Relaxed structures: InSbTe3

Shear strain was applied to InSbTe3 between [1-100] and [0001]. The strain is the decrease of the right angle between them, in hundredths of a radian. Only the atoms relaxed in the strained cells.

InSbTe3 (R3m), relaxed in r2SCAN+D3(BJ) (our DFT code):
{"group": "R3m", "cell": {"a": 4.275, "c": 30.408}, "sites": [["In", "3a", 0, 0, 0.001], ["Sb", "3a", 0, 0, 0.2061], ["Te", "3a", 0, 0, 0.3835], ["Te", "3a", 0, 0, 0.605], ["Te", "3a", 0, 0, 0.8177]]}

InSbTe3 (R3m), relaxed in rVV10 (our DFT code):
{"group": "R3m", "cell": {"a": 4.386, "c": 30.009}, "sites": [["In", "3a", 0, 0, 0.0032], ["Sb", "3a", 0, 0, 0.2038], ["Te", "3a", 0, 0, 0.3876], ["Te", "3a", 0, 0, 0.605], ["Te", "3a", 0, 0, 0.8138]]}

InSbTe3 (R3m), relaxed in r2SCAN+D4 (our DFT code):
{"group": "R3m", "cell": {"a": 4.282, "c": 30.648}, "sites": [["In", "3a", 0, 0, 0.0007], ["Sb", "3a", 0, 0, 0.2064], ["Te", "3a", 0, 0, 0.3827], ["Te", "3a", 0, 0, 0.605], ["Te", "3a", 0, 0, 0.8185]]}

InSbTe3 (R3m), relaxed in optB88-vdW (SIESTA):
{"group": "R3m", "cell": {"a": 4.381, "c": 30.184}, "sites": [["In", "3a", 0, 0, 0.9972], ["Sb", "3a", 0, 0, 0.7956], ["Te", "3a", 0, 0, 0.1857], ["Te", "3a", 0, 0, 0.3947], ["Te", "3a", 0, 0, 0.6134]]}

InSbTe3 (R3m), +1.5% shear strain between [1-100] and [0001], relaxed in r2SCAN+D3(BJ) (our DFT code):
{"group": "Cm", "cell": {"a": 7.405, "b": 4.275, "c": 10.398, "beta": 102.87}, "sites": [["In", "2a", 0.4987, 0.5, 0.9968], ["Sb", "2a", 0.2911, 0.5, 0.3818], ["Te", "2a", 0.1193, 0.5, 0.8494], ["Te", "2a", 0.1791, 0, 0.5469], ["Te", "2a", 0.3984, 0, 0.1849]]}

InSbTe3 (R3m), +1.5% shear strain between [1-100] and [0001], relaxed in rVV10 (our DFT code):
{"group": "Cm", "cell": {"a": 7.598, "b": 4.386, "c": 10.281, "beta": 103.4}, "sites": [["In", "2a", 0.4953, 0.5, 0.9904], ["Sb", "2a", 0.2932, 0.5, 0.3885], ["Te", "2a", 0.1144, 0.5, 0.8372], ["Te", "2a", 0.1837, 0, 0.5585], ["Te", "2a", 0.3999, 0, 0.1852]]}

InSbTe3 (R3m), +1.5% shear strain between [1-100] and [0001], relaxed in r2SCAN+D4 (our DFT code):
{"group": "Cm", "cell": {"a": 7.417, "b": 4.282, "c": 10.476, "beta": 102.79}, "sites": [["In", "2a", 0.4989, 0.5, 0.9977], ["Sb", "2a", 0.2907, 0.5, 0.3807], ["Te", "2a", 0.12, 0.5, 0.8518], ["Te", "2a", 0.1783, 0, 0.5444], ["Te", "2a", 0.3987, 0, 0.1852]]}

InSbTe3 (R3m), +3% shear strain between [1-100] and [0001], relaxed in r2SCAN+D3(BJ) (our DFT code):
{"group": "Cm", "cell": {"a": 7.406, "b": 4.275, "c": 10.363, "beta": 102.06}, "sites": [["In", "2a", 0.4983, 0.5, 0.9965], ["Sb", "2a", 0.2882, 0.5, 0.3819], ["Te", "2a", 0.1221, 0.5, 0.8492], ["Te", "2a", 0.1759, 0, 0.5471], ["Te", "2a", 0.4022, 0, 0.1852]]}

InSbTe3 (R3m), +3% shear strain between [1-100] and [0001], relaxed in rVV10 (our DFT code):
{"group": "Cm", "cell": {"a": 7.598, "b": 4.386, "c": 10.245, "beta": 102.59}, "sites": [["In", "2a", 0.4928, 0.5, 0.9898], ["Sb", "2a", 0.2905, 0.5, 0.3886], ["Te", "2a", 0.1159, 0.5, 0.8369], ["Te", "2a", 0.1818, 0, 0.5588], ["Te", "2a", 0.4056, 0, 0.1857]]}

InSbTe3 (R3m), +3% shear strain between [1-100] and [0001], relaxed in r2SCAN+D4 (our DFT code):
{"group": "Cm", "cell": {"a": 7.418, "b": 4.282, "c": 10.44, "beta": 101.97}, "sites": [["In", "2a", 0.4984, 0.5, 0.9975], ["Sb", "2a", 0.2878, 0.5, 0.3808], ["Te", "2a", 0.1227, 0.5, 0.8516], ["Te", "2a", 0.1752, 0, 0.5446], ["Te", "2a", 0.4025, 0, 0.1854]]}

InSbTe3 (R3m), +4.5% shear strain between [1-100] and [0001], relaxed in r2SCAN+D3(BJ) (our DFT code):
{"group": "Cm", "cell": {"a": 7.407, "b": 4.275, "c": 10.328, "beta": 101.24}, "sites": [["In", "2a", 0.4975, 0.5, 0.996], ["Sb", "2a", 0.2855, 0.5, 0.382], ["Te", "2a", 0.1247, 0.5, 0.8489], ["Te", "2a", 0.1729, 0, 0.5473], ["Te", "2a", 0.406, 0, 0.1856]]}

InSbTe3 (R3m), +4.5% shear strain between [1-100] and [0001], relaxed in rVV10 (our DFT code):
{"group": "Cm", "cell": {"a": 7.599, "b": 4.386, "c": 10.21, "beta": 101.77}, "sites": [["In", "2a", 0.4901, 0.5, 0.989], ["Sb", "2a", 0.2884, 0.5, 0.3887], ["Te", "2a", 0.1172, 0.5, 0.8365], ["Te", "2a", 0.18, 0, 0.5592], ["Te", "2a", 0.4109, 0, 0.1864]]}

InSbTe3 (R3m), +4.5% shear strain between [1-100] and [0001], relaxed in r2SCAN+D4 (our DFT code):
{"group": "Cm", "cell": {"a": 7.419, "b": 4.282, "c": 10.405, "beta": 101.15}, "sites": [["In", "2a", 0.4974, 0.5, 0.9969], ["Sb", "2a", 0.2852, 0.5, 0.3809], ["Te", "2a", 0.1254, 0.5, 0.8512], ["Te", "2a", 0.1722, 0, 0.5449], ["Te", "2a", 0.4064, 0, 0.1858]]}

InSbTe3 (R3m), +4.5% shear strain between [1-100] and [0001], relaxed in optB88-vdW (SIESTA):
{"group": "Cm", "cell": {"a": 7.588, "b": 4.38, "c": 10.274, "beta": 101.66}, "sites": [["In", "2a", 0.4943, 0.5, 0.9909], ["Sb", "2a", 0.2873, 0.5, 0.3867], ["Te", "2a", 0.1209, 0.5, 0.84], ["Te", "2a", 0.1769, 0, 0.557], ["Te", "2a", 0.4072, 0, 0.1852]]}
